Relaxed structures from a DFT study of a C vacancy near the interface of SiO2 on 4H-SiC(11-20)

They can include metastable forms and reference structures, such as a clean host or a free molecule. Learned potentials proposed many of the starting structures, and made any amorphous part.

A periodic cell (C79H4O57Si106, charge -1, net moment 1 μB), relaxed in r2SCAN:
246
Lattice="10.6618 0 0 0 10.0772 0 0.455 0.5969 26.1351" pbc="T T T"
C 8.093 2.13 0.527
Si 2.792 0.141 0.627
C 2.805 2.066 0.583
C 6.424 9.524 0.627
Si 8.13 0.225 0.73
Si 4.573 5.17 0.732
C 4.575 7.059 0.652
C 10.056 7.235 0.742
Si 6.361 7.627 0.672
Si 1.003 2.649 0.76
Si 6.317 2.724 0.784
C 0.934 4.537 0.763
C 6.343 4.597 0.83
Si 9.927 5.37 0.79
C 1.069 9.532 0.761
Si 1.182 7.683 0.898
Si 9.01 2.768 2.141
Si 5.42 0.14 2.177
C 0.089 2.125 2.244
Si 3.658 2.612 2.209
C 3.683 4.512 2.249
C 7.295 7.126 2.234
Si 3.735 7.694 2.235
C 3.661 9.582 2.177
C 9.029 9.688 2.243
Si 0.163 0.253 2.268
C 5.444 2.027 2.266
C 9.035 4.665 2.284
Si 1.918 5.144 2.281
Si 7.256 5.244 2.321
C 2.019 6.989 2.337
Si 9.089 7.81 2.251
C 2.718 1.954 3.743
C 8.124 2.107 3.723
C 6.347 9.619 3.729
Si 2.556 9.977 3.722
Si 8.121 0.209 3.761
Si 0.991 2.681 3.795
Si 6.338 2.682 3.785
C 1.029 4.566 3.822
C 6.35 4.575 3.818
Si 4.573 5.183 3.785
Si 9.955 5.273 3.81
C 4.618 7.087 3.779
C 10.022 7.219 3.791
Si 6.384 7.738 3.768
Si 1.27 7.806 3.84
Si 0.124 0.224 5.27
Si 5.427 0.16 5.274
C 0.1 2.111 5.348
C 5.446 2.05 5.313
Si 3.647 2.626 5.273
Si 9.006 2.726 5.293
C 3.686 4.533 5.316
C 9.026 4.619 5.324
Si 1.924 5.184 5.349
Si 7.248 5.224 5.332
C 7.277 7.119 5.308
Si 3.717 7.712 5.329
Si 9.059 7.768 5.309
C 3.66 9.589 5.303
C 8.998 9.648 5.305
C 1.968 7.048 5.398
Si 8.118 0.186 6.836
C 2.78 2.049 6.844
C 8.114 2.081 6.839
Si 6.335 2.685 6.848
Si 4.579 5.189 6.848
Si 6.372 7.731 6.842
C 6.34 9.619 6.833
Si 2.785 10.23 6.831
Si 1.005 2.691 6.871
C 1.022 4.572 6.887
C 6.357 4.574 6.865
Si 9.915 5.222 6.861
C 4.608 7.083 6.856
C 9.924 7.117 6.859
Si 1.04 7.731 6.865
C 1.01 9.618 6.854
C 5.451 2.062 8.397
C 10.779 2.064 8.416
Si 3.671 2.679 8.372
Si 9.007 2.694 8.382
C 3.688 4.568 8.396
C 9.021 4.583 8.396
Si 1.916 5.21 8.405
Si 7.246 5.209 8.393
C 1.923 7.106 8.412
C 7.257 7.105 8.387
Si 3.701 7.72 8.376
Si 9.029 7.736 8.386
C 3.679 9.608 8.387
C 9.005 9.624 8.384
Si 5.452 10.243 8.374
Si 10.785 10.248 8.385
C 2.782 2.055 9.912
C 8.114 2.067 9.93
Si 6.338 2.686 9.936
C 6.358 4.575 9.939
Si 4.582 5.201 9.926
Si 9.915 5.211 9.924
C 4.592 7.095 9.91
C 9.923 7.107 9.928
Si 1.033 7.732 9.936
Si 6.366 7.728 9.914
C 1.006 9.622 9.943
C 6.341 9.617 9.924
Si 2.786 10.238 9.918
Si 8.119 10.248 9.918
Si 1.008 2.688 9.952
C 1.028 4.577 9.952
Si 3.663 2.678 11.438
Si 3.703 7.712 11.434
C 5.44 2.066 11.488
C 10.768 2.081 11.522
Si 8.998 2.692 11.464
C 3.693 4.561 11.47
C 9.032 4.58 11.463
Si 1.927 5.209 11.482
Si 7.254 5.207 11.466
C 1.928 7.104 11.472
C 7.278 7.104 11.45
Si 9.049 7.736 11.461
C 3.674 9.602 11.466
C 9.002 9.623 11.462
Si 5.439 10.25 11.458
Si 10.779 10.258 11.479
C 2.731 2.034 12.925
C 4.646 7.035 12.912
C 8.079 2.048 13.002
Si 6.326 2.687 13.042
C 6.375 4.57 13.028
Si 4.594 5.158 13.01
Si 9.946 5.231 12.976
C 9.95 7.114 13.013
Si 1.071 7.743 13.018
Si 6.381 7.738 12.958
C 0.994 9.62 13.023
C 6.301 9.629 12.997
Si 2.761 10.231 12.997
Si 8.08 10.227 12.992
Si 1.014 2.724 13.069
C 1.078 4.622 13.061
Si 3.562 2.593 14.447
Si 8.968 2.731 14.447
Si 3.854 7.679 14.408
C 9.032 4.611 14.488
Si 7.281 5.3 14.504
C 2.071 7.206 14.545
C 7.258 7.16 14.51
Si 9.017 7.702 14.535
C 3.717 9.521 14.492
C 8.983 9.558 14.477
Si 10.693 10.216 14.522
C 5.351 2.038 14.574
C 10.713 2.036 14.597
C 3.72 4.497 14.601
Si 1.987 5.325 14.609
Si 5.445 10.22 14.587
H 8.491 9.935 15.381
H 2.867 2.082 15.645
O 4.755 7.262 15.748
O 0.956 5.054 15.84
O 3.055 9.477 15.822
O 6.195 9.465 15.848
O 5.468 2.692 15.89
O 6.431 5.007 15.871
Si 10.009 5.312 15.924
O 9.696 6.923 15.865
O 0.555 9.467 15.879
O 8.438 2.341 15.971
O 0.327 2.428 16.009
Si 4.983 4.284 15.999
Si 6.292 7.817 15.98
Si 1.778 8.406 15.97
Si 9.669 2.804 16.952
O 9.592 4.424 17.23
O 4.354 4.613 17.438
O 6.939 7.483 17.437
O 1.651 7.603 17.358
O 9.655 2.059 18.35
Si 7.163 8.115 18.925
Si 4.552 4.275 18.998
Si 1.726 7.788 18.957
O 8.606 8.87 18.984
O 3.306 8.032 19.221
O 5.856 9.05 19.153
O 3.993 2.81 19.296
O 6.12 4.309 19.365
O 0.628 8.914 19.363
O 3.711 10.428 19.62
O 1.397 6.466 19.84
Si 9.308 2.108 19.925
O 3.75 5.322 19.903
Si 4.405 9.018 19.863
Si 9.832 9.202 20.017
O 7.195 7.068 20.148
O 7.757 2.44 20.175
Si 3.299 1.737 20.255
O 1.706 1.983 20.252
O 9.689 0.658 20.476
O 10.168 3.208 20.729
Si 6.867 3.687 20.664
Si 2.466 5.701 20.803
Si 0.988 2.972 21.314
O 7.737 4.857 21.339
O 1.751 4.392 21.399
O 9.723 8.392 21.399
O 4.594 8.643 21.42
Si 7.17 6.342 21.597
O 3.717 1.767 21.81
O 5.787 3.243 21.754
O 3.012 6.614 22.026
O 5.647 6.345 22.154
Si 4.408 7.363 22.398
Si 4.997 2.198 22.683
O 8.098 7.004 22.737
O 1.004 2.295 22.788
Si 8.984 8.352 22.834
O 5.91 0.921 22.987
O 7.995 9.587 23.129
Si 7.199 0.666 23.938
O 8.074 2.037 23.931
O 4.42 7.883 23.915
O 4.532 2.892 24.046
O 10.035 3.776 24.035
O 10.124 8.272 23.977
Si 0.852 3.135 24.167
O 2.228 4.01 24.331
O 7.592 4.572 24.439
Si 8.643 3.312 24.759
Si 3.633 3.653 25.14
Si 3.972 8.347 25.393
Si 10.306 8.988 25.416
O 6.481 10.47 25.388
O 4.322 5.08 25.537
Si 7.774 5.794 25.523
O 7.472 7.42 25.473
O 0.973 9.95 25.503
O 3.871 9.985 25.474
O 9.149 10.124 25.532
O 0.742 2.456 25.63
H 6.005 2.895 25.748
O 9.384 5.642 25.69
O 2.48 7.75 25.704
H 1.919 5.552 26.04

A periodic cell (C79H4O57Si106, charge -1, net moment 1 μB), relaxed in r2SCAN:
246
Lattice="10.6618 0 0 0 10.0772 0 0.455 0.5969 26.1351" pbc="T T T"
C 8.11 2.149 0.507
Si 2.807 0.202 0.6
C 2.831 2.135 0.572
C 6.44 9.558 0.617
Si 8.153 0.244 0.723
Si 4.57 5.245 0.724
C 4.547 7.129 0.675
C 10.053 7.276 0.738
Si 6.342 7.665 0.671
C 1.081 9.58 0.652
Si 1.03 2.707 0.763
Si 6.337 2.76 0.762
C 0.947 4.609 0.782
C 6.334 4.634 0.814
Si 9.926 5.407 0.785
Si 1.167 7.753 0.924
Si 9.031 2.76 2.119
Si 0.241 0.225 2.172
Si 5.449 0.186 2.162
C 0.125 2.12 2.228
C 5.468 2.077 2.246
Si 3.706 2.73 2.174
C 3.674 4.622 2.236
C 7.272 7.141 2.218
Si 9.055 7.812 2.24
C 3.673 9.668 2.179
C 9.063 9.696 2.233
C 9.027 4.647 2.256
Si 1.895 5.255 2.322
Si 7.255 5.256 2.306
Si 3.699 7.778 2.275
C 1.937 7.169 2.454
Si 2.684 0.261 3.691
C 2.821 2.139 3.718
C 8.143 2.098 3.704
C 6.37 9.636 3.714
Si 8.156 0.203 3.751
Si 1.023 2.697 3.772
Si 6.362 2.698 3.774
C 1.012 4.585 3.824
C 6.353 4.589 3.807
Si 4.581 5.229 3.782
Si 9.904 5.218 3.804
C 4.61 7.126 3.779
C 9.864 7.095 3.79
Si 6.378 7.752 3.764
Si 0.917 7.847 3.983
Si 0.262 10.02 5.228
Si 5.455 0.17 5.263
C 0.168 1.968 5.271
C 5.475 2.064 5.306
Si 3.7 2.696 5.279
Si 9.053 2.651 5.27
C 3.697 4.583 5.317
C 9.03 4.553 5.329
Si 1.916 5.203 5.343
Si 7.251 5.2 5.332
C 7.24 7.097 5.316
Si 3.686 7.74 5.306
Si 9.004 7.728 5.317
C 3.669 9.625 5.26
C 9.028 9.609 5.288
C 1.928 7.077 5.389
Si 8.151 0.162 6.821
C 2.812 2.049 6.824
C 8.143 2.054 6.828
Si 1.026 2.636 6.826
Si 6.364 2.677 6.843
Si 4.584 5.207 6.849
C 4.585 7.103 6.846
Si 6.356 7.727 6.841
C 6.359 9.614 6.822
Si 2.809 10.23 6.822
C 1.025 4.539 6.867
C 6.359 4.568 6.866
Si 9.918 5.19 6.853
C 9.918 7.09 6.855
Si 1.043 7.705 6.896
C 1.048 9.583 6.897
C 10.797 2.045 8.396
C 5.471 2.052 8.389
Si 3.691 2.671 8.363
Si 9.025 2.675 8.372
C 3.699 4.56 8.389
C 9.027 4.564 8.393
Si 1.92 5.179 8.4
Si 7.253 5.198 8.39
C 1.927 7.073 8.425
C 7.254 7.093 8.382
Si 3.699 7.713 8.377
Si 9.03 7.716 8.382
C 3.698 9.602 8.377
C 9.022 9.603 8.379
Si 5.473 10.233 8.367
Si 10.8 10.23 8.387
C 2.796 2.044 9.901
C 8.129 2.052 9.921
Si 1.02 2.671 9.939
Si 6.353 2.674 9.93
C 1.034 4.557 9.947
C 6.366 4.563 9.936
Si 4.59 5.19 9.922
Si 9.922 5.194 9.919
C 4.598 7.084 9.907
C 9.926 7.089 9.926
Si 1.038 7.714 9.939
Si 6.372 7.716 9.912
C 1.019 9.606 9.944
C 6.355 9.605 9.919
Si 2.798 10.227 9.91
Si 8.132 10.233 9.91
Si 3.674 2.665 11.43
C 7.284 7.091 11.447
Si 3.709 7.699 11.43
C 5.451 2.053 11.482
C 10.779 2.065 11.512
Si 9.009 2.677 11.457
C 3.701 4.548 11.464
C 9.04 4.565 11.459
Si 1.934 5.194 11.477
Si 7.262 5.194 11.463
C 1.934 7.088 11.473
Si 9.055 7.722 11.459
C 3.684 9.589 11.458
C 9.013 9.608 11.457
Si 5.45 10.238 11.452
Si 10.789 10.243 11.477
C 2.741 2.021 12.917
C 4.653 7.023 12.908
C 8.089 2.034 12.996
Si 6.335 2.675 13.037
C 6.383 4.558 13.024
Si 4.601 5.146 13.004
Si 9.954 5.218 12.971
C 9.957 7.101 13.01
Si 1.077 7.73 13.018
Si 6.388 7.726 12.955
C 1.004 9.606 13.02
C 6.31 9.617 12.992
Si 2.771 10.219 12.99
Si 8.089 10.214 12.986
Si 1.022 2.711 13.061
C 1.085 4.608 13.056
Si 3.57 2.581 14.44
Si 8.976 2.719 14.442
Si 3.86 7.667 14.404
C 9.04 4.599 14.483
Si 7.288 5.288 14.5
C 7.265 7.148 14.507
C 2.078 7.194 14.543
Si 9.024 7.69 14.531
C 3.725 9.509 14.485
C 8.991 9.546 14.472
Si 10.701 10.205 14.517
C 5.359 2.027 14.569
C 10.721 2.024 14.59
C 3.727 4.485 14.594
Si 1.994 5.313 14.604
Si 5.453 10.209 14.582
H 8.498 9.923 15.376
H 2.873 2.069 15.635
O 4.76 7.251 15.745
O 0.963 5.043 15.836
O 3.062 9.469 15.814
O 6.202 9.454 15.843
O 5.472 2.682 15.886
O 6.438 4.995 15.867
Si 10.017 5.301 15.919
O 9.703 6.912 15.861
O 0.562 9.459 15.875
O 8.447 2.328 15.966
O 0.336 2.418 16.002
Si 4.989 4.274 15.992
Si 6.298 7.807 15.976
Si 1.785 8.398 15.965
Si 9.679 2.793 16.946
O 9.599 4.414 17.225
O 4.353 4.613 17.426
O 6.939 7.474 17.436
O 1.654 7.603 17.357
O 9.668 2.054 18.348
Si 7.156 8.118 18.921
Si 4.549 4.304 18.992
Si 1.716 7.81 18.954
O 8.595 8.879 18.976
O 5.849 9.052 19.142
O 3.287 8.076 19.228
O 3.966 2.855 19.315
O 0.611 8.932 19.349
O 6.119 4.329 19.351
O 3.749 10.466 19.625
O 1.391 6.488 19.84
Si 9.31 2.119 19.92
O 3.761 5.377 19.882
Si 4.406 9.04 19.866
Si 9.818 9.215 20.009
O 7.761 2.466 20.159
O 7.183 7.083 20.152
Si 3.3 1.76 20.267
O 1.702 1.971 20.263
O 9.672 0.668 20.48
Si 6.868 3.709 20.65
O 10.173 3.219 20.723
Si 2.471 5.725 20.789
Si 0.994 2.986 21.307
O 7.73 4.877 21.338
O 1.771 4.399 21.365
O 9.71 8.399 21.387
O 4.594 8.659 21.423
Si 7.158 6.359 21.602
O 5.783 3.264 21.733
O 3.712 1.793 21.824
O 3.006 6.631 22.023
O 5.637 6.364 22.169
Si 4.397 7.384 22.405
Si 4.998 2.234 22.682
O 8.084 7.025 22.74
O 1.015 2.337 22.792
Si 8.975 8.37 22.825
O 5.914 0.961 22.991
O 7.997 9.614 23.118
Si 7.213 0.703 23.927
O 8.095 2.07 23.907
O 4.389 7.907 23.923
O 4.539 2.955 24.034
O 10.045 3.826 24.028
O 10.115 8.28 23.965
Si 0.866 3.193 24.159
O 2.236 4.081 24.318
O 7.6 4.601 24.433
Si 8.656 3.343 24.745
Si 3.643 3.724 25.124
Si 3.962 8.389 25.402
Si 10.323 9.016 25.387
O 1.004 9.971 25.401
O 6.504 10.512 25.381
O 4.325 5.152 25.525
Si 7.768 5.833 25.512
O 7.436 7.454 25.463
O 3.897 10.031 25.46
O 9.175 10.157 25.52
O 0.77 2.523 25.625
H 6.02 2.924 25.732
O 9.38 5.698 25.681
O 2.486 7.775 25.76
H 1.933 5.616 26.057

A periodic cell (C79H4O57Si106), relaxed in r2SCAN:
246
Lattice="10.6618 0 0 0 10.0772 0 0.455 0.5969 26.1351" pbc="T T T"
C 8.09 2.131 0.526
C 2.793 2.06 0.594
C 4.56 7.056 0.643
C 6.405 9.521 0.608
Si 2.774 0.148 0.673
Si 8.099 0.23 0.708
Si 4.57 5.164 0.721
Si 6.351 7.625 0.66
Si 0.993 2.635 0.766
Si 6.314 2.727 0.773
C 0.928 4.53 0.775
C 6.339 4.598 0.822
Si 9.919 5.361 0.793
C 10.045 7.224 0.766
Si 1.167 7.672 0.936
C 1.075 9.518 0.964
Si 8.995 2.766 2.145
Si 5.441 0.141 2.162
Si 3.665 2.613 2.198
C 3.684 4.505 2.248
C 7.281 7.119 2.23
Si 3.749 7.676 2.232
C 3.697 9.573 2.185
C 8.961 9.678 2.232
C 5.444 2.026 2.26
C 0.08 2.116 2.265
C 9.028 4.658 2.285
Si 1.922 5.133 2.283
Si 7.247 5.238 2.315
Si 9.063 7.799 2.253
C 2.032 6.979 2.352
Si 10.688 0.262 2.45
C 2.726 1.937 3.745
C 8.112 2.1 3.722
C 6.327 9.611 3.727
Si 8.073 0.204 3.758
Si 0.99 2.688 3.798
Si 6.331 2.682 3.783
C 1.033 4.564 3.821
C 6.348 4.57 3.815
Si 4.575 5.174 3.784
Si 9.948 5.262 3.809
C 4.621 7.076 3.778
C 10.015 7.218 3.792
Si 6.381 7.729 3.767
Si 1.258 7.768 3.833
Si 2.79 10.012 3.764
Si 10.684 0.253 5.158
Si 5.463 0.159 5.292
C 5.449 2.047 5.314
C 0.092 2.114 5.332
Si 3.658 2.629 5.285
Si 8.992 2.73 5.288
C 3.688 4.53 5.312
C 9.022 4.618 5.321
Si 1.927 5.18 5.346
Si 7.243 5.219 5.332
C 7.271 7.112 5.304
Si 3.737 7.691 5.336
Si 9.046 7.76 5.314
C 3.719 9.574 5.328
C 8.953 9.641 5.296
C 1.975 7.055 5.382
C 0.999 9.623 6.727
Si 2.784 0.155 6.819
Si 8.109 0.185 6.844
C 2.779 2.047 6.837
C 8.113 2.079 6.833
Si 1.034 7.73 6.844
Si 6.376 7.725 6.847
C 6.346 9.613 6.84
Si 1.005 2.69 6.865
Si 6.336 2.686 6.852
C 1.021 4.573 6.874
C 6.358 4.572 6.863
Si 4.582 5.182 6.854
Si 9.912 5.22 6.86
C 4.612 7.074 6.857
C 9.921 7.115 6.85
Si 10.781 10.251 8.335
C 5.449 2.061 8.392
C 10.78 2.063 8.398
Si 3.671 2.678 8.374
Si 9.006 2.694 8.38
C 3.685 4.567 8.39
C 9.022 4.582 8.39
Si 1.913 5.21 8.4
Si 7.247 5.207 8.396
C 1.918 7.111 8.39
C 7.259 7.102 8.383
Si 3.698 7.718 8.375
Si 9.03 7.733 8.385
C 3.669 9.606 8.369
C 9.009 9.622 8.369
Si 5.447 10.242 8.375
C 2.781 2.054 9.905
C 8.115 2.067 9.92
Si 1.008 2.687 9.946
Si 6.338 2.686 9.937
C 1.027 4.577 9.941
C 6.358 4.575 9.934
Si 4.582 5.2 9.927
Si 9.915 5.21 9.922
C 4.59 7.095 9.902
C 9.923 7.106 9.919
Si 1.032 7.731 9.924
Si 6.365 7.726 9.914
C 1.006 9.622 9.896
C 6.34 9.617 9.915
Si 2.784 10.238 9.91
Si 8.12 10.248 9.912
Si 3.663 2.678 11.437
C 7.277 7.104 11.444
Si 3.702 7.711 11.431
C 9.002 9.622 11.448
C 5.44 2.065 11.482
C 10.769 2.08 11.509
Si 8.999 2.692 11.46
C 3.693 4.561 11.464
C 9.032 4.58 11.455
Si 1.927 5.209 11.477
Si 7.254 5.207 11.466
C 1.926 7.105 11.457
Si 9.049 7.735 11.458
C 3.672 9.602 11.453
Si 5.438 10.25 11.456
Si 10.777 10.258 11.456
C 2.732 2.034 12.919
C 4.646 7.035 12.905
C 8.081 2.048 12.992
Si 6.327 2.688 13.04
C 6.376 4.571 13.022
Si 4.594 5.158 13.009
Si 9.947 5.231 12.972
C 9.951 7.114 13.004
Si 1.071 7.743 13.01
Si 6.381 7.738 12.958
C 0.994 9.62 12.998
C 6.301 9.629 12.99
Si 2.761 10.231 12.989
Si 8.08 10.227 12.985
Si 1.015 2.724 13.064
C 1.078 4.622 13.051
Si 3.563 2.593 14.445
Si 8.968 2.731 14.442
Si 3.857 7.679 14.406
C 9.034 4.611 14.48
Si 7.284 5.3 14.501
C 2.072 7.206 14.535
C 7.259 7.161 14.508
Si 9.018 7.702 14.53
C 3.717 9.521 14.484
C 8.984 9.558 14.465
Si 10.693 10.217 14.507
C 5.352 2.038 14.57
C 10.713 2.035 14.589
C 3.722 4.497 14.598
Si 1.988 5.325 14.604
Si 5.446 10.22 14.586
H 8.494 9.938 15.369
H 2.864 2.079 15.638
O 4.759 7.261 15.744
O 0.957 5.051 15.832
O 3.058 9.476 15.813
O 6.197 9.465 15.843
O 5.466 2.691 15.885
O 6.435 5.005 15.866
Si 10.011 5.312 15.919
O 9.7 6.923 15.855
O 0.559 9.464 15.858
O 8.435 2.341 15.961
O 0.322 2.425 16.002
Si 4.987 4.284 15.999
Si 6.296 7.818 15.985
Si 1.781 8.405 15.965
Si 9.664 2.802 16.947
O 9.59 4.423 17.222
O 4.367 4.617 17.44
O 6.947 7.487 17.443
O 1.654 7.607 17.354
O 9.64 2.062 18.348
Si 7.182 8.116 18.935
Si 4.567 4.28 19
Si 1.744 7.793 18.954
O 8.63 8.86 18.995
O 3.326 8.034 19.207
O 5.877 9.055 19.163
O 4.002 2.818 19.298
O 6.133 4.314 19.375
O 0.651 8.923 19.365
O 3.726 10.432 19.612
O 1.417 6.474 19.846
Si 9.309 2.113 19.926
O 3.771 5.33 19.909
Si 4.42 9.023 19.856
Si 9.857 9.209 20.021
Si 3.306 1.739 20.246
O 1.713 1.982 20.248
O 7.762 2.444 20.203
O 7.214 7.08 20.171
O 9.7 0.664 20.476
O 10.177 3.215 20.723
Si 6.874 3.697 20.68
Si 2.483 5.703 20.804
Si 0.997 2.976 21.304
O 1.766 4.393 21.4
O 7.743 4.863 21.363
O 9.769 8.412 21.416
O 4.595 8.65 21.418
Si 7.204 6.358 21.622
O 3.719 1.768 21.805
O 5.791 3.258 21.774
O 3.036 6.604 22.036
O 5.688 6.387 22.208
Si 4.419 7.377 22.4
Si 4.998 2.194 22.675
O 1.006 2.3 22.786
O 8.166 6.998 22.756
Si 9.03 8.363 22.846
O 5.913 0.914 22.974
O 8.003 9.572 23.134
Si 7.194 0.651 23.926
O 8.067 2.024 23.943
O 4.388 7.915 23.92
O 10.029 3.778 24.035
O 10.177 8.329 24.003
O 4.524 2.861 24.056
Si 0.847 3.139 24.159
O 2.223 4.012 24.341
O 7.586 4.567 24.438
Si 8.637 3.308 24.747
Si 3.628 3.64 25.132
Si 3.942 8.36 25.394
O 6.447 10.455 25.374
O 4.315 5.066 25.538
Si 7.772 5.795 25.511
O 7.466 7.42 25.469
Si 10.288 9 25.468
O 3.813 9.996 25.511
O 9.105 10.112 25.518
O 0.733 2.466 25.632
H 6.002 2.887 25.743
O 9.382 5.648 25.688
O 2.438 7.788 25.716
O 0.885 10.036 25.757
H 1.91 5.529 26.042

A periodic cell (C79H4O57Si106, charge +3, net moment 1 μB), relaxed in r2SCAN:
246
Lattice="10.6618 0 0 0 10.0772 0 0.455 0.5969 26.1351" pbc="T T T"
C 8.104 2.121 0.515
Si 2.813 0.175 0.585
C 2.831 2.085 0.567
Si 6.343 7.625 0.645
C 6.41 9.523 0.603
Si 8.11 0.231 0.686
Si 1.036 2.648 0.727
Si 6.329 2.735 0.743
Si 4.575 5.194 0.696
C 4.551 7.084 0.653
C 10.053 7.226 0.734
C 1.102 9.516 0.737
C 0.934 4.541 0.766
C 6.338 4.606 0.797
Si 9.918 5.356 0.759
Si 1.172 7.669 0.864
Si 0.069 0.233 2.098
Si 5.458 0.166 2.148
Si 9.002 2.742 2.12
C 5.459 2.049 2.245
C 0.128 2.068 2.25
Si 3.701 2.68 2.15
C 3.683 4.561 2.231
C 7.274 7.117 2.214
Si 3.735 7.71 2.236
Si 9.044 7.77 2.208
C 3.659 9.615 2.181
C 9.021 9.66 2.233
C 9.028 4.63 2.256
Si 1.913 5.152 2.268
Si 7.243 5.231 2.288
C 1.986 7.051 2.362
Si 2.903 0.21 3.731
Si 8.119 0.213 3.749
C 2.787 2.062 3.731
C 8.131 2.098 3.711
C 6.354 9.623 3.716
Si 1.012 2.686 3.784
Si 6.344 2.695 3.77
C 1.017 4.565 3.81
C 6.349 4.581 3.802
Si 4.58 5.203 3.771
Si 9.903 5.199 3.796
C 4.613 7.105 3.769
C 9.911 7.137 3.779
Si 1.037 7.562 3.828
Si 6.384 7.736 3.756
Si 5.473 0.181 5.277
C 0.129 2.062 5.316
C 5.461 2.068 5.308
Si 3.688 2.693 5.303
Si 8.997 2.705 5.284
C 3.687 4.581 5.311
C 9.019 4.589 5.326
Si 1.915 5.186 5.342
Si 7.235 5.214 5.33
C 7.253 7.112 5.305
Si 3.714 7.72 5.304
Si 9.017 7.731 5.327
C 3.667 9.612 5.285
C 9.013 9.624 5.283
Si 10.734 0.212 5.408
C 1.925 7.112 5.356
Si 2.802 0.182 6.847
C 2.795 2.069 6.833
C 8.125 2.075 6.833
C 4.582 7.108 6.84
Si 6.359 7.73 6.846
C 1.026 9.614 6.841
C 6.345 9.621 6.824
Si 8.117 0.187 6.854
Si 1.025 2.697 6.877
Si 6.345 2.697 6.856
C 1.02 4.582 6.87
C 6.352 4.583 6.863
Si 4.579 5.212 6.859
Si 9.904 5.214 6.867
C 9.911 7.112 6.855
Si 1.02 7.723 6.886
C 5.457 2.07 8.393
C 10.786 2.074 8.404
Si 3.682 2.696 8.385
Si 9.009 2.701 8.391
C 3.688 4.582 8.392
C 9.018 4.586 8.395
Si 1.915 5.213 8.415
Si 7.242 5.216 8.4
C 1.917 7.11 8.402
C 7.246 7.111 8.382
Si 3.694 7.73 8.383
Si 9.019 7.734 8.399
C 3.683 9.62 8.375
C 9.009 9.626 8.38
Si 5.459 10.254 8.385
Si 10.778 10.263 8.41
C 2.782 2.066 9.906
C 8.117 2.072 9.928
Si 6.344 2.697 9.938
C 1.026 4.585 9.948
C 6.356 4.583 9.939
Si 4.582 5.214 9.934
Si 9.913 5.217 9.933
C 4.588 7.107 9.906
C 9.918 7.112 9.927
Si 1.028 7.735 9.944
Si 6.363 7.733 9.925
C 1.012 9.629 9.932
C 6.344 9.623 9.923
Si 2.79 10.251 9.925
Si 8.119 10.255 9.931
Si 1.009 2.701 9.96
Si 3.661 2.694 11.434
Si 3.7 7.722 11.441
C 5.435 2.069 11.483
C 10.768 2.089 11.52
Si 8.997 2.702 11.471
C 3.693 4.574 11.468
C 9.031 4.586 11.467
Si 1.925 5.222 11.489
Si 7.258 5.214 11.47
C 1.927 7.114 11.469
C 7.278 7.109 11.452
Si 9.05 7.741 11.474
C 3.676 9.612 11.464
C 9.006 9.629 11.461
Si 5.441 10.252 11.466
Si 10.779 10.267 11.487
C 2.736 2.047 12.918
C 4.648 7.051 12.915
C 8.069 2.049 13.017
Si 6.329 2.703 13.003
C 6.37 4.57 13.032
Si 4.595 5.173 13.012
Si 9.948 5.242 12.989
C 9.952 7.124 13.017
Si 6.389 7.735 12.972
Si 1.071 7.757 13.025
C 0.999 9.633 13.019
C 6.31 9.629 12.998
Si 2.762 10.247 12.998
Si 8.091 10.228 13.004
Si 1.006 2.742 13.075
C 1.081 4.635 13.06
Si 3.528 2.631 14.44
Si 3.871 7.68 14.429
Si 8.972 2.741 14.467
C 9.039 4.618 14.494
Si 7.295 5.296 14.514
C 2.083 7.234 14.545
C 7.26 7.153 14.521
C 3.715 9.556 14.517
C 8.988 9.563 14.485
Si 10.697 10.229 14.53
C 5.354 2.023 14.637
C 10.719 2.046 14.595
C 3.724 4.51 14.602
Si 1.984 5.347 14.615
Si 9.022 7.706 14.553
Si 5.497 10.191 14.605
H 8.503 9.945 15.392
H 2.874 2.09 15.648
O 0.964 5.075 15.842
O 4.762 7.253 15.758
O 3.07 9.501 15.811
O 5.499 2.678 15.857
O 6.437 4.964 15.87
Si 10.015 5.32 15.947
O 9.706 6.932 15.87
O 6.215 9.444 15.865
O 0.571 9.488 15.88
O 8.449 2.341 15.98
O 0.336 2.449 15.992
Si 4.965 4.318 16.013
Si 6.308 7.795 16.014
Si 1.781 8.422 15.994
Si 9.685 2.801 16.969
O 9.599 4.423 17.237
O 4.329 4.58 17.443
O 1.672 7.605 17.36
O 6.947 7.443 17.453
O 9.697 2.042 18.352
Si 7.169 8.105 18.942
Si 4.546 4.239 19.014
Si 1.738 7.769 18.973
O 8.615 8.846 18.968
O 5.856 9.041 19.133
O 3.325 7.98 19.227
O 4.037 2.748 19.266
O 6.116 4.32 19.354
O 0.641 8.901 19.362
O 3.671 10.381 19.63
O 1.39 6.446 19.844
Si 9.311 2.083 19.922
O 3.719 5.254 19.925
Si 4.41 8.991 19.857
Si 9.839 9.184 20.002
O 7.756 2.428 20.13
Si 3.294 1.713 20.233
O 1.711 2.007 20.228
O 7.192 7.079 20.18
O 9.682 0.633 20.478
Si 6.882 3.679 20.633
O 10.152 3.18 20.753
Si 2.445 5.678 20.818
Si 0.983 2.964 21.305
O 7.75 4.838 21.331
O 9.717 8.363 21.383
O 4.625 8.617 21.414
O 1.714 4.393 21.452
Si 7.178 6.316 21.605
O 5.813 3.224 21.738
O 3.706 1.769 21.795
O 3.017 6.596 22.033
O 5.66 6.311 22.186
Si 4.42 7.335 22.375
Si 4.997 2.192 22.641
O 1.012 2.264 22.787
O 8.108 6.965 22.767
Si 8.985 8.32 22.807
O 5.887 0.902 22.983
O 7.997 9.551 23.148
Si 7.186 0.645 23.895
O 8.079 2.006 23.927
O 4.427 7.872 23.907
O 4.545 2.891 24.025
O 10.046 3.771 24.047
O 10.137 8.258 23.962
Si 0.857 3.114 24.14
O 2.214 4.013 24.351
O 7.585 4.552 24.425
Si 8.641 3.298 24.707
Si 3.648 3.671 25.084
Si 3.972 8.346 25.355
Si 10.3 8.965 25.383
O 6.484 10.477 25.381
O 4.314 5.098 25.523
Si 7.768 5.8 25.47
O 7.452 7.427 25.461
O 0.975 9.944 25.528
O 3.881 9.987 25.473
O 9.164 10.11 25.538
O 0.755 2.442 25.633
H 6.013 2.877 25.724
O 9.376 5.659 25.666
O 2.484 7.74 25.707
H 1.916 5.528 26.027
